Relaxed point defects in K2Sn2O3 (P42/nnm)

Each is one defect in a periodic cell, named by the atoms that it adds and removes. Nearby atoms may have rearranged, and its site needn't be the most stable one. Unless it was free, the lattice is the bulk crystal's, which may come from another functional.

K in place of one O atom (K17O23Sn16, charge +1), relaxed in r2SCAN:
56
Lattice="-8.3701 -8.3701 0 8.3701 -8.3701 0 0 -8.3701 8.5032" pbc="T T T"
K -5.368 -8.388 0.01
O 6.271 -8.374 0.001
O -0.134 -6.328 0.027
Sn 1.938 -6.305 0.005
Sn -2.007 -2.054 0.023
O 0.015 -14.578 0.121
Sn 1.936 -13.871 0.131
Sn -2.162 -10.396 0.204
K -0.002 -16.786 1.971
O 2.359 -14.762 1.971
K 4.135 -8.375 2.008
K 0.025 -8.331 1.996
O 2.058 -6.183 2.042
O 6.346 -10.557 2.059
K -0.116 -12.381 2.24
K -0.085 -4.295 2.161
K -4.198 -12.541 2.319
K 4.243 -12.51 2.287
O -2.01 -10.297 2.259
K -3.917 -8.323 2.56
O -4.169 -14.759 4.119
Sn 2.156 -14.6 4.06
Sn 6.24 -10.513 4.082
O 4.176 -10.404 4.113
Sn 2.145 -6.225 4.086
Sn -2.126 -14.597 4.21
O -6.345 -12.559 4.243
O -2.025 -12.553 4.25
O 1.976 -12.555 4.251
O 6.388 -12.54 4.273
Sn -2.128 -10.509 4.299
Sn 2.145 -18.893 4.404
O 4.187 -14.697 4.372
Sn 6.251 -14.574 4.4
O -4.172 -10.355 4.374
Sn 2.154 -10.511 4.46
K -3.925 -16.779 5.947
K -4.205 -12.582 6.183
K 4.254 -12.601 6.218
K -0.086 -20.817 6.346
O -2.042 -14.79 6.256
K -0.123 -12.741 6.267
O 2.056 -18.942 6.448
O 6.365 -14.589 6.424
K 0.019 -16.775 6.5
K 4.142 -16.738 6.484
O 2.387 -10.354 6.547
K 0.011 -8.3 6.537
Sn -2.167 -14.719 8.315
Sn 1.944 -11.258 8.376
O 0.048 -10.491 8.403
O -0.135 -18.775 8.46
Sn 1.932 -18.809 8.482
O -2.588 -16.745 8.5
O 2.205 -16.743 8.495
Sn 6.333 -14.691 8.465

K in place of one O atom (K17O23Sn16, charge +3), loosely relaxed in r2SCAN:
56
Lattice="-8.3701 -8.3701 0 8.3701 -8.3701 0 0 -8.3701 8.5032" pbc="T T T"
O -0.013 -10.53 0.01
O 6.26 -8.358 0.017
O -6.169 -8.224 0.016
O 0.01 -2.138 0.007
Sn -2.049 -10.377 0.085
Sn 6.325 -10.415 0.075
Sn 2.007 -6.348 0.086
K -0.194 -16.968 2.004
K -0.017 -8.356 1.98
K -0.195 -12.347 2.118
O 6.248 -10.508 2.111
O -2.106 -10.424 2.126
K -4.039 -8.503 2.118
K 4.165 -8.363 2.117
O 2.075 -6.277 2.126
K -0.004 -4.213 2.129
K 1.952 -14.669 2.156
K -4.198 -12.542 2.265
K 4.318 -12.428 2.267
Sn -6.2 -14.575 4.166
O -2.043 -12.542 4.219
Sn -2.181 -10.504 4.164
O 4.145 -10.453 4.246
Sn 6.197 -10.539 4.153
O -4.215 -10.359 4.231
Sn 2.124 -18.868 4.348
O -4.18 -14.783 4.254
O 4.016 -14.783 4.28
Sn -2.125 -14.577 4.325
O 1.939 -12.716 4.259
O -6.393 -12.557 4.273
O 6.285 -12.585 4.267
Sn 2.111 -10.594 4.347
Sn 6.136 -14.618 4.355
Sn 2.239 -14.484 5.201
K -4.141 -12.499 6.177
K -0.092 -20.777 6.303
K -4.019 -16.832 6.269
K -0.221 -8.588 6.347
O 2.081 -18.836 6.38
O 6.27 -14.661 6.388
O -2.093 -14.638 6.358
K 4.402 -12.34 6.427
O 2.081 -10.461 6.378
K 4.262 -16.896 6.466
K -0.176 -12.457 6.452
K -0.07 -16.793 6.561
Sn -6.411 -14.815 7.587
Sn -1.961 -23.062 8.422
Sn 2.023 -18.792 8.411
Sn -2.071 -14.683 8.394
Sn 2.048 -10.346 8.41
O 0.162 -22.873 8.476
O -2.186 -16.715 8.502
O 2.204 -16.736 8.479
O -0.01 -14.517 8.47

K in place of one O atom (K17O23Sn16, charge -1), relaxed in r2SCAN:
56
Lattice="-8.3701 -8.3701 0 8.3701 -8.3701 0 0 -8.3701 8.5032" pbc="T T T"
Sn 2.04 -10.446 0.001
O 2.035 -8.368 0.022
O 6.096 -8.388 0.026
O -0.032 -14.777 0.129
O -0.076 -10.494 0.065
Sn 1.862 -13.902 0.21
Sn -2.104 -10.409 0.234
K 0.073 -16.879 1.889
K 0.027 -8.278 1.918
O 2.362 -14.946 2.022
O 6.359 -10.645 2.031
K 4.069 -8.359 1.979
O 2.059 -6.14 2.018
K -0.043 -4.281 2.11
K -4.243 -12.5 2.281
K 4.202 -12.528 2.255
K -0.114 -12.326 2.287
O -2.025 -10.279 2.296
K -3.93 -8.341 2.579
Sn 6.238 -10.52 4.047
O -4.161 -14.766 4.063
Sn 2.151 -14.629 4.084
O 4.174 -10.397 4.074
Sn 2.139 -6.217 4.067
Sn -2.12 -14.569 4.173
O 1.995 -12.564 4.25
O -6.327 -12.548 4.236
O -2.065 -12.527 4.277
O 6.397 -12.533 4.316
Sn -2.139 -10.486 4.34
Sn 2.122 -18.872 4.398
O 4.192 -14.704 4.385
Sn 6.252 -14.568 4.423
O -4.181 -10.322 4.44
Sn 2.155 -10.503 4.465
K -3.895 -16.761 5.891
O -2.024 -14.807 6.212
K -4.274 -12.593 6.217
K -0.103 -12.745 6.276
K 4.209 -12.612 6.267
K -0.038 -20.857 6.407
O 1.982 -18.948 6.444
O 6.363 -14.589 6.444
K 4.091 -16.722 6.511
O 2.43 -10.232 6.519
K 0.026 -16.805 6.575
K 0.07 -8.261 6.588
Sn -2.121 -14.695 8.278
O -0.041 -10.393 8.304
O -0.085 -14.607 8.446
Sn 1.886 -11.197 8.374
K -5.164 -16.723 8.467
O -2.405 -16.741 8.492
Sn 6.303 -14.711 8.501
Sn 2.03 -14.639 8.454
Sn -2.077 -10.438 8.488

K in place of one O atom (K17O23Sn16, charge +2, atomic moments summing to 0.6 μB), relaxed in r2SCAN:
56
Lattice="-8.3701 -8.3701 0 8.3701 -8.3701 0 0 -8.3701 8.5032" pbc="T T T"
K -5.339 -8.387 0.008
O 2.202 -8.391 0.005
O 6.295 -8.366 0.006
O -0.134 -6.335 0.035
Sn 1.922 -6.342 0.041
Sn -2.002 -2.045 0.023
O 0.032 -14.54 0.134
Sn 1.934 -13.871 0.15
Sn -2.175 -10.393 0.205
K -0.023 -16.77 1.998
O 2.373 -14.727 1.963
K 4.15 -8.376 2.026
K -0.004 -8.338 2.032
O 6.36 -10.555 2.054
O 2.052 -6.209 2.063
K -0.091 -4.306 2.185
K -4.193 -12.557 2.327
K 4.283 -12.517 2.299
K -0.137 -12.365 2.266
O -2.013 -10.296 2.255
K -3.893 -8.304 2.574
O -4.178 -14.761 4.137
Sn 2.165 -14.591 4.072
Sn 6.248 -10.517 4.077
O 4.182 -10.405 4.104
Sn 2.141 -6.225 4.111
Sn -2.137 -14.599 4.213
O -6.351 -12.558 4.24
O -2.036 -12.554 4.248
O 1.974 -12.552 4.254
O 6.391 -12.544 4.268
Sn -2.136 -10.51 4.296
Sn 2.143 -18.893 4.377
O 4.19 -14.694 4.382
Sn 6.256 -14.575 4.409
O -4.179 -10.352 4.356
Sn 2.165 -10.514 4.452
K -3.9 -16.799 5.932
K -0.144 -12.757 6.242
K -4.195 -12.568 6.169
K 4.289 -12.594 6.207
K -0.093 -20.811 6.314
O -2.049 -14.789 6.261
O 2.053 -18.92 6.426
O 6.379 -14.585 6.433
K -0.014 -16.771 6.466
K 4.152 -16.743 6.472
K -0.023 -8.318 6.503
O 2.406 -10.374 6.557
Sn -2.167 -14.722 8.316
Sn 1.934 -11.264 8.348
O -0.151 -18.775 8.444
Sn 1.897 -18.795 8.445
O 0.068 -10.498 8.393
O -2.607 -16.743 8.499
Sn 6.335 -14.686 8.467

K in place of one Sn atom (K17O24Sn15, charge -1), loosely relaxed in r2SCAN:
56
Lattice="-8.3701 -8.3701 0 8.3701 -8.3701 0 0 -8.3701 8.5032" pbc="T T T"
O 2.18 -8.414 0.041
Sn -2.055 -10.427 0.073
Sn 6.331 -10.416 0.087
Sn 2.022 -6.351 0.114
O -0.041 -6.204 0.053
K 0.202 -16.543 1.733
K -0.024 -8.394 1.981
K 0.061 -12.683 2.09
O -2.115 -10.481 2.101
O 6.259 -10.49 2.122
K 4.212 -8.378 2.119
K -4.313 -8.308 2.096
K -0.008 -4.17 2.124
O 2.055 -6.31 2.165
O 2.071 -14.673 2.314
K -4.195 -12.562 2.264
K 4.147 -12.598 2.405
Sn -2.126 -10.496 4.129
Sn 6.232 -10.51 4.149
Sn -6.232 -14.605 4.196
O 4.186 -10.354 4.241
O 4.194 -14.762 4.292
O -4.187 -14.738 4.281
Sn -2.133 -14.6 4.336
Sn 2.118 -14.611 4.27
Sn 6.221 -14.616 4.337
O -6.355 -12.562 4.28
O 6.359 -12.556 4.251
O -2.017 -12.549 4.26
O 1.998 -12.537 4.285
Sn -6.235 -10.512 4.344
Sn 2.124 -10.512 4.322
O -4.181 -10.383 4.26
K -4.098 -12.474 6.13
K 4.151 -12.588 6.217
O 2.069 -10.507 6.337
K -0.116 -20.927 6.387
O 2.114 -18.873 6.387
K -4.181 -16.849 6.378
K 4.194 -16.725 6.386
O 6.218 -14.662 6.352
O -2.123 -14.63 6.382
K 0.02 -12.545 6.383
K 0.004 -16.74 6.534
K 0.073 -8.29 6.715
Sn 2.03 -18.82 8.42
Sn -2.075 -14.715 8.418
Sn 6.217 -14.673 8.413
K -6.056 -14.423 8.36
Sn 2.076 -10.522 8.396
O -0.201 -22.743 8.465
O -0.008 -18.912 8.486
O -6.003 -16.938 8.467
O -2.16 -16.753 8.481
O 6.171 -16.757 8.491
O -0.009 -10.596 8.493

Sn in place of one O atom (K16O23Sn17, charge +2), loosely relaxed in r2SCAN:
56
Lattice="-8.3701 -8.3701 0 8.3701 -8.3701 0 0 -8.3701 8.5032" pbc="T T T"
O 6.228 -8.38 0.032
O -0.26 -6.523 0.033
Sn 1.842 -6.455 0.002
O 0.073 -14.631 0.097
Sn 2.057 -14.207 0.124
O 2.151 -8.467 0.087
Sn -2.249 -10.506 0.204
K 0.09 -16.779 1.934
O 6.421 -10.647 2.01
K 4.159 -8.358 1.979
O 1.975 -6.24 2.03
O 2.242 -14.485 2.144
K 0.012 -8.375 2.093
K -0.014 -12.44 2.211
O -2.074 -10.189 2.212
K -0.133 -4.409 2.156
K -4.232 -12.523 2.283
K 4.239 -12.526 2.266
K -4.059 -8.253 2.652
O -4.138 -14.639 3.987
Sn 6.276 -10.559 4.028
O 4.196 -10.406 4.009
Sn 2.167 -6.199 4.064
Sn -2.094 -14.521 4.164
Sn 2.131 -14.511 4.228
O -6.391 -12.538 4.191
O -1.96 -12.496 4.167
O 6.374 -12.569 4.281
Sn -2.14 -10.46 4.255
Sn 2.123 -18.875 4.364
Sn 6.218 -14.598 4.439
O -4.187 -10.372 4.372
O 4.156 -14.686 4.477
Sn 2.222 -10.452 4.491
O 2.017 -12.471 4.598
K -3.816 -16.692 5.607
O -2.126 -14.697 6.247
K -4.223 -12.541 6.153
K -0.046 -20.886 6.334
K -0.176 -12.727 6.334
K 4.303 -12.598 6.287
O 1.995 -18.873 6.407
K -0.051 -16.798 6.384
K 4.131 -16.766 6.504
O 6.387 -14.592 6.456
K 0.033 -8.262 6.503
O 2.636 -10.032 6.671
Sn -5.21 -17 8.275
O -3.066 -16.891 8.269
Sn -2.28 -14.79 8.282
O 0.067 -10.4 8.284
Sn 1.816 -18.825 8.435
O -0.257 -18.715 8.368
Sn 1.921 -11.167 8.397
Sn -1.994 -23.076 8.491
Sn -1.991 -10.415 8.494

Sn in place of one O atom (K16O23Sn17, charge +4), loosely relaxed in r2SCAN:
56
Lattice="-8.3701 -8.3701 0 8.3701 -8.3701 0 0 -8.3701 8.5032" pbc="T T T"
Sn -2.174 -10.432 0
O 2.299 -8.44 0.017
O -0.075 -6.388 0.028
O 0.005 -2.659 0.02
Sn 2.388 -13.435 0.112
Sn -7.09 -7.686 0.175
Sn 1.946 -6.381 0.185
Sn 6.585 -10.087 0.257
O 7.616 -8.132 0.328
O 1.974 -14.789 1.793
O -2.183 -10.546 2.028
K -0.133 -8.391 1.991
K -0.187 -12.489 2.192
K -4.119 -8.425 2.171
K 4.09 -8.345 2.242
O 1.989 -6.404 2.201
K -0.076 -4.307 2.217
K -4.241 -12.613 2.288
O 6.437 -10.367 2.262
K 4.477 -12.438 2.379
K -0.096 -16.884 2.925
O 2.078 -12.592 3.876
Sn 2.154 -14.6 4.011
Sn -2.188 -10.549 4.064
O 4.173 -14.769 4.17
Sn -6.278 -14.585 4.236
O -2.039 -12.585 4.198
O -6.383 -12.545 4.165
Sn 2.127 -10.581 4.237
O -4.212 -10.362 4.205
O 4.151 -10.382 4.243
O -4.242 -14.759 4.267
Sn 6.224 -14.634 4.332
Sn 6.176 -10.53 4.334
Sn -2.215 -14.616 4.358
O 6.288 -12.583 4.395
Sn 2.162 -18.924 4.497
K -0.108 -8.576 5.909
K -3.975 -12.494 6.114
K -0.039 -20.77 6.19
K 4.141 -12.673 6.198
K 4.124 -16.781 6.341
K -4.222 -16.742 6.308
K -0.099 -12.722 6.304
O 1.963 -10.673 6.311
O 6.316 -14.969 6.402
O -2.148 -14.627 6.4
O 2.347 -19.159 6.555
K -0.117 -16.668 6.555
O 0.432 -22.546 8.146
O -0.114 -18.82 8.337
Sn 1.993 -10.79 8.31
Sn -1.732 -22.992 8.352
Sn -2.13 -14.73 8.434
Sn 1.883 -18.779 8.462
O -2.425 -16.764 8.467

Sn in place of one O atom (K16O23Sn17, charge -2), loosely relaxed in r2SCAN:
56
Lattice="-8.3701 -8.3701 0 8.3701 -8.3701 0 0 -8.3701 8.5032" pbc="T T T"
O 6.03 -8.407 0.036
Sn 2.08 -6.252 0.015
O 0.037 -10.621 0.108
Sn -2.006 -10.344 0.124
O -0.332 -14.384 0.385
Sn 1.783 -14.205 0.488
K -0.081 -16.793 1.871
K 0.06 -8.284 1.922
O 6.243 -10.649 2.028
K 0.05 -4.262 2.043
K 4.1 -8.445 2.122
O 2.144 -6.226 2.051
K -0.133 -12.321 2.231
O -2.109 -10.188 2.168
K -4.317 -8.27 2.234
K -4.303 -12.519 2.268
K 4.169 -12.539 2.285
O 1.837 -15 2.432
O 1.959 -12.423 3.894
Sn 6.366 -10.685 4.045
O -4.148 -14.815 4.124
Sn 2.137 -6.325 4.134
Sn -2.121 -14.482 4.221
O 6.565 -12.693 4.204
O -2.173 -12.456 4.153
Sn -2.263 -10.413 4.191
O -4.296 -10.265 4.22
O 4.147 -14.602 4.286
Sn 2.071 -14.413 4.343
O -6.294 -12.629 4.349
O 4.325 -10.554 4.322
Sn 2.049 -18.96 4.386
Sn 6.188 -14.693 4.363
Sn 2.256 -10.503 4.63
K -3.222 -16.889 5.907
O -1.989 -14.531 6.276
K -4.303 -12.752 6.304
K 4.396 -12.609 6.331
O 2.065 -18.893 6.43
K 4.062 -16.717 6.385
O 6.281 -14.655 6.422
K -0.123 -12.54 6.392
K 0.028 -21.037 6.487
K 0.178 -16.704 6.492
O 2.191 -11.283 6.517
K -0.288 -8.364 6.471
Sn -5.623 -16.315 7.54
O -1.765 -16.734 8.286
Sn -2.044 -14.714 8.339
O -0.149 -10.537 8.291
O 2.129 -16.692 8.436
Sn 1.986 -10.509 8.413
Sn 2.078 -18.783 8.481
Sn 6.207 -18.84 8.493
Sn 6.097 -14.709 8.498
O 0.024 -14.428 8.48

Sn in place of one O atom (K16O23Sn17, charge +3, atomic moments summing to 0.7 μB), loosely relaxed in r2SCAN:
56
Lattice="-8.3701 -8.3701 0 8.3701 -8.3701 0 0 -8.3701 8.5032" pbc="T T T"
O 2.195 -8.451 0.047
O 6.295 -8.39 0.036
O -0.277 -6.537 0.043
Sn 1.793 -6.444 0.036
O 0.086 -14.587 0.105
Sn 2.043 -14.169 0.195
Sn -2.243 -10.506 0.214
K 0.057 -16.786 1.959
O 6.433 -10.663 2
K 4.169 -8.36 1.968
O 1.958 -6.246 2.041
K 0.001 -8.382 2.121
O 2.229 -14.442 2.19
O -2.063 -10.169 2.209
K -0.144 -4.409 2.185
K -4.222 -12.538 2.293
K 4.277 -12.544 2.293
K -0.018 -12.405 2.251
K -4.052 -8.237 2.661
O -4.14 -14.65 3.977
Sn 6.281 -10.56 4.019
O 4.195 -10.416 3.993
Sn 2.172 -6.203 4.076
Sn -2.1 -14.517 4.151
O -6.39 -12.546 4.19
O -1.977 -12.492 4.158
Sn 2.138 -14.494 4.281
O 6.38 -12.57 4.283
Sn -6.24 -10.514 4.32
Sn -2.143 -10.453 4.255
Sn 6.226 -14.602 4.442
O -4.188 -10.369 4.352
O 4.161 -14.682 4.497
Sn 2.228 -10.455 4.502
O 2.015 -12.462 4.669
K -3.807 -16.7 5.595
K -4.227 -12.534 6.131
O -2.139 -14.702 6.241
K -0.047 -20.887 6.308
K -0.066 -16.779 6.345
K -0.232 -12.715 6.299
K 4.355 -12.584 6.279
O 1.975 -18.85 6.36
K 4.151 -16.77 6.49
O 6.402 -14.592 6.462
K -0.001 -8.274 6.495
O 2.665 -10.044 6.693
O 0.072 -10.516 8.238
O -0.259 -18.693 8.349
Sn -5.201 -17.031 8.277
O -3.097 -16.887 8.263
Sn -2.293 -14.781 8.271
Sn 1.794 -18.809 8.366
Sn 1.934 -11.204 8.385
Sn -1.988 -23.079 8.492
Sn -2.004 -10.431 8.489

Sn in place of one O atom (K16O23Sn17, charge +1, atomic moments summing to 0.6 μB), loosely relaxed in r2SCAN:
56
Lattice="-8.3701 -8.3701 0 8.3701 -8.3701 0 0 -8.3701 8.5032" pbc="T T T"
O -0.024 -14.633 0.02
Sn 6.27 -6.324 0.015
Sn 1.991 -14.48 0.103
Sn 6.18 -10.377 0.067
Sn -2.104 -10.327 0.056
Sn 2.046 -6.321 0.118
O 6.052 -8.337 0.31
Sn 1.557 -2.862 0.257
K -0.024 -8.331 1.918
K -0.021 -16.754 1.977
O 6.255 -10.861 2.044
O 2.109 -14.71 2.126
K -0.001 -12.388 2.092
O -2.114 -10.156 2.098
K 4.041 -8.381 2.136
O 1.996 -6.399 2.169
K 4.116 -12.578 2.301
K -4.172 -12.414 2.256
K -4.116 -8.203 2.345
K -0.22 -4.603 2.346
O -4.056 -14.572 4.038
Sn -2.005 -14.363 4.148
O -1.94 -12.347 4.104
Sn 6.267 -10.628 4.06
Sn -2.167 -10.322 4.133
Sn 2.064 -14.553 4.196
Sn -6.116 -14.548 4.18
O -6.36 -12.514 4.159
O 1.95 -12.495 4.221
O -4.215 -10.282 4.239
Sn 2.107 -18.85 4.33
O 4.202 -10.421 4.257
O 4.098 -14.698 4.364
Sn 6.141 -14.65 4.455
O 6.35 -12.612 4.471
Sn 2.187 -10.496 4.55
K -3.431 -16.6 5.715
O -1.969 -14.44 6.216
K -4.159 -12.477 6.16
K 4.221 -12.599 6.33
K -0.097 -12.486 6.267
K -0.022 -20.926 6.397
O 2.078 -18.878 6.377
K 0.094 -16.709 6.479
K 4.081 -16.737 6.456
O 6.197 -14.812 6.475
K -0.1 -8.293 6.5
O 2.204 -10.649 6.721
Sn -5.341 -17.403 7.959
O -2.026 -16.694 8.189
Sn -2.028 -14.656 8.265
O -0.169 -10.297 8.336
Sn 1.981 -18.803 8.412
O -0.064 -18.981 8.463
O 2.088 -16.765 8.49
O 0.003 -14.491 8.475

Sn in place of one O atom (K16O23Sn17, charge -1, atomic moments summing to 0.5 μB), loosely relaxed in r2SCAN:
56
Lattice="-8.3701 -8.3701 0 8.3701 -8.3701 0 0 -8.3701 8.5032" pbc="T T T"
O 6.055 -8.415 0.042
O -0.004 -6.066 0.005
O 0.032 -10.604 0.107
Sn -2.006 -10.36 0.138
Sn 2.06 -6.258 0.053
O -0.327 -14.39 0.368
Sn 1.74 -14.151 0.533
K -0.086 -16.796 1.897
K 0.036 -8.287 1.938
O 6.262 -10.664 2.021
K 4.107 -8.453 2.12
O 2.09 -6.257 2.098
K 0.067 -4.255 2.071
O -2.103 -10.169 2.178
K -4.308 -8.305 2.192
K -4.309 -12.52 2.272
K 4.193 -12.539 2.277
K -0.168 -12.276 2.264
O 1.884 -15.056 2.399
O 1.964 -12.456 3.866
Sn 6.371 -10.689 4.043
O -4.119 -14.814 4.098
Sn -2.097 -14.464 4.218
O 6.571 -12.694 4.205
O -2.183 -12.436 4.169
Sn -2.279 -10.393 4.204
O -4.311 -10.247 4.204
Sn 2.174 -6.324 4.166
O 4.161 -14.628 4.263
Sn 2.089 -14.448 4.32
O 4.322 -10.574 4.313
Sn 2.041 -18.961 4.394
Sn 6.204 -14.694 4.356
O -6.28 -12.637 4.369
Sn 2.258 -10.542 4.598
K -3.212 -16.89 5.873
O -1.98 -14.537 6.276
K -4.257 -12.694 6.284
K 4.389 -12.628 6.325
O 2.068 -18.883 6.438
K 4.052 -16.719 6.389
O 6.28 -14.666 6.418
K -0.1 -12.556 6.388
K 0.019 -21.018 6.473
K 0.163 -16.71 6.516
O 2.201 -11.272 6.51
K -0.333 -8.382 6.464
Sn -5.643 -16.217 7.517
O -1.864 -16.743 8.278
Sn -2.051 -14.713 8.333
O -0.111 -10.521 8.285
O 2.12 -16.684 8.449
Sn 1.99 -10.491 8.403
Sn 2.076 -18.774 8.486
Sn 6.233 -18.841 8.492
Sn 6.092 -14.722 8.487

Sn in place of one K atom (K15O24Sn17, charge +1), loosely relaxed in r2SCAN:
56
Lattice="-8.3701 -8.3701 0 8.3701 -8.3701 0 0 -8.3701 8.5032" pbc="T T T"
Sn 2.071 -14.679 0.068
Sn -2.048 -10.417 0.067
Sn 6.325 -10.431 0.069
Sn 2.036 -6.333 0.057
O -0.012 -14.77 0.26
O -6.424 -8.387 0.279
O 6.443 -8.354 0.296
O 0.031 -1.955 0.319
Sn 0.017 -16.726 1.516
K -0.004 -8.37 1.943
O 2.295 -14.444 2.05
O 6.033 -10.717 2.033
O -2.066 -10.441 2.104
O 2.096 -6.288 2.096
K 0.01 -12.52 2.16
K 4.142 -8.383 2.157
K -4.139 -8.347 2.166
K -0.014 -4.245 2.168
K -4.182 -12.556 2.282
K 4.167 -12.57 2.304
Sn 2.14 -14.595 4.102
Sn -2.129 -10.491 4.144
Sn 6.218 -10.523 4.08
Sn 2.129 -6.245 4.14
O -4.197 -14.752 4.243
O -6.362 -12.574 4.241
O -4.172 -10.356 4.234
Sn -2.141 -14.584 4.272
Sn 6.23 -14.598 4.334
O -2.006 -12.53 4.25
Sn -6.225 -10.52 4.278
Sn 2.136 -10.511 4.341
O 4.182 -14.751 4.351
O 2.001 -12.556 4.352
O 6.366 -12.553 4.382
O 4.181 -10.359 4.358
K -4.182 -12.557 6.159
K 4.185 -12.558 6.219
K 0.014 -20.869 6.306
O 2.06 -18.797 6.32
K 4.113 -16.752 6.303
K -4.114 -16.724 6.299
O -2.048 -14.685 6.315
K -0.012 -12.624 6.302
K -0.007 -16.747 6.427
O 6.403 -14.804 6.388
O 1.944 -10.338 6.396
K 0.009 -8.365 6.41
Sn 2.038 -18.794 8.358
Sn -2.056 -14.698 8.356
Sn 6.299 -14.672 8.407
Sn 2.08 -10.442 8.413
O -0.005 -18.964 8.46
O -2.202 -16.742 8.464
O 2.188 -16.75 8.481
O -0.012 -14.526 8.489

One O vacancy (K32O47Sn32, charge +2), relaxed in r2SCAN:
111
Lattice="8.3701 8.3701 -8.5032 8.3701 -8.3701 -8.5032 -8.3701 8.3701 -8.5032" pbc="T T T"
K 8.309 8.309 -23.548
O 6.288 6.287 -23.391
O 6.375 4.192 -21.258
Sn 6.235 6.238 -21.35
O 4.19 6.368 -21.261
K 4.233 4.233 -19.317
K 12.55 4.184 -19.287
K 4.184 12.55 -19.289
K 8.374 4.18 -19.132
K 4.179 8.377 -19.133
K 8.322 8.323 -18.947
Sn 1.998 2.003 -17.396
Sn 6.318 2.041 -17.093
Sn 2.038 6.319 -17.096
Sn 10.407 6.318 -17.094
Sn 6.318 10.409 -17.096
O 14.586 0.014 -17.011
O 8.36 2.179 -16.998
O 8.363 6.188 -17.003
O 2.189 8.361 -16.998
O 6.178 8.364 -17.006
O 0.014 14.59 -17.01
O 2.204 0.08 -16.918
Sn 10.407 2.037 -16.919
O 0.079 2.202 -16.904
Sn 6.319 6.319 -16.913
Sn 2.036 10.409 -16.919
K 8.376 -0.003 -15.038
K -0.006 8.377 -15.038
K 8.365 8.367 -15.036
O 6.274 -2.088 -14.879
K 4.26 -0.076 -14.884
K 12.545 0.006 -14.878
O 10.462 2.092 -14.881
K 8.379 4.18 -14.885
K -0.076 4.263 -14.877
O 6.266 6.27 -14.871
K 4.178 8.384 -14.889
O 2.092 10.463 -14.881
K 0.005 12.542 -14.872
K 4.244 4.248 -14.717
K 12.547 4.189 -14.723
K 4.189 12.549 -14.724
O 4.103 1.984 -12.858
O 1.98 4.106 -12.851
Sn 6.233 -2.145 -12.844
O 4.19 -1.993 -12.755
O 12.563 2.007 -12.764
Sn 10.516 2.148 -12.843
O -1.984 4.193 -12.755
Sn -2.148 6.238 -12.845
Sn 6.222 6.227 -12.842
Sn 2.147 10.517 -12.843
O 1.995 12.565 -12.764
O 10.359 -4.183 -12.74
Sn 2.145 -2.133 -12.666
Sn 10.517 -2.132 -12.667
Sn -2.136 2.146 -12.668
Sn 6.21 2.134 -12.669
O 6.337 4.172 -12.749
O 10.36 4.2 -12.735
Sn 2.131 6.216 -12.67
O 4.169 6.336 -12.749
O -4.183 10.366 -12.743
O 4.197 10.373 -12.733
Sn -2.134 10.517 -12.665
Sn 2.184 2.185 -12.363
K 8.31 -4.073 -10.686
K 4.305 4.307 -10.674
K -4.074 8.31 -10.681
O 6.363 -6.273 -10.615
O 2.093 -2.088 -10.629
O 10.46 -2.097 -10.629
K 4.242 -0.11 -10.572
O -2.086 2.095 -10.631
O 6.19 2.089 -10.642
K -0.113 4.247 -10.576
K 8.38 4.171 -10.631
O 2.085 6.19 -10.643
O -6.271 6.358 -10.613
K 8.25 8.249 -10.579
K 4.172 8.385 -10.626
O -2.101 10.461 -10.627
K 8.373 0.001 -10.475
K -0.001 8.375 -10.473
Sn 6.342 -6.318 -8.588
Sn 6.311 2.047 -8.592
Sn -6.319 6.339 -8.586
Sn 2.045 6.31 -8.593
O 8.364 -2.191 -8.503
O 2.194 -0.002 -8.518
O 6.173 0.006 -8.497
O -0.004 2.191 -8.515
O 8.356 2.183 -8.525
O 0.006 6.186 -8.493
O -2.203 8.364 -8.503
O 2.193 8.355 -8.526
Sn 6.32 -2.04 -8.413
Sn 2.023 2.026 -8.429
Sn -2.039 6.319 -8.412
Sn 6.331 6.329 -8.415
O 6.28 -2.095 -6.378
K 4.18 0.004 -6.38
O 2.092 2.093 -6.377
K 0.002 4.181 -6.375
K 4.188 4.189 -6.222
O 4.177 -2 -4.262
Sn 2.161 2.16 -4.325
O -1.99 4.179 -4.259
Sn 2.138 -2.125 -4.161
Sn -2.128 2.138 -4.162
